Monoclinic Y4SeS3Te2 from first principles

This crystal was built from Y2Se2Te (Immm; itself a constructed crystal) by replacing 75% of the Se by S in an ordered pattern.

How was it computed?
HSE06: hybrid DFT (our DFT code), gave the structure
r2SCAN: meta-GGA DFT (our DFT code), relaxed for itself
PET-OMAD-S: machine-learned potential, relaxed for itself

Computing times, on virtual CPUs of a shared AMD EPYC server
Method | k-points | One run
HSE06 (our DFT code) | 3×3×3 | 78 s on 2 CPUs
r2SCAN (our DFT code) | 4×4×4 | 77 s on 1 CPU
LAK (VASP) | 4×4×4 | not given
PET-OMAD-S | n/a | under 1 s on 1 CPU
One run is the wall time to compute the 10-atom cell from scratch, at fixed geometry with those k-points, plus any analysis of its bands, orbitals and charges, which differs between methods. Semilocal runs correct the energies, forces and stresses of HSE06 (our DFT code) for a coarse k-mesh, and a single run's time leaves them out.

Spin-orbit coupling is left out of the properties listed below, though the crystal holds Te. The formation energy's elemental references include the S8 molecule.

Where are the atoms?
The crystal is monoclinic (C2). Its primitive cell in POSCAR format:
Y4SeS3Te2
1.0
4.1973 5.4205 0
4.1972 -5.4204 0
-2.0987 -2.7103 -6.7385
S Se Y Te
3 1 4 2
Direct
0.4533 0.75 0.4065
0.9534 0.25 0.4068
0.0436 0.75 0.5873
0.556 0.25 0.612
0.3265 0.506 0.6654
0.8388 0.994 0.6654
0.1638 0.9994 0.3292
0.6654 0.5006 0.3292
0.7492 0.75 0.9985
0.2499 0.25 0.9998

What does the calculation predict?
Property | Method and value
Band gap (eV) | HSE06 gives 2.49, r2SCAN gives 2.09
Formation energy (eV/atom) | HSE06 gives −2.106, r2SCAN gives −2.157, PET-OMAD-S gives −1.855
Volume per atom (Å³) | HSE06 gives 30.66, r2SCAN gives 30.78, PET-OMAD-S gives 29.47
Bulk modulus (GPa) | HSE06 gives 48, r2SCAN gives 49

In HSE06 the gap is indirect.

What is known of its stability?
At 0 K, PBEsol in our DFT code finds a vibration that is very soft or unstable. Its HSE06 energy of mixing from Y2Se2Te and Y2S2Te in the Immm structure is +4 meV/atom.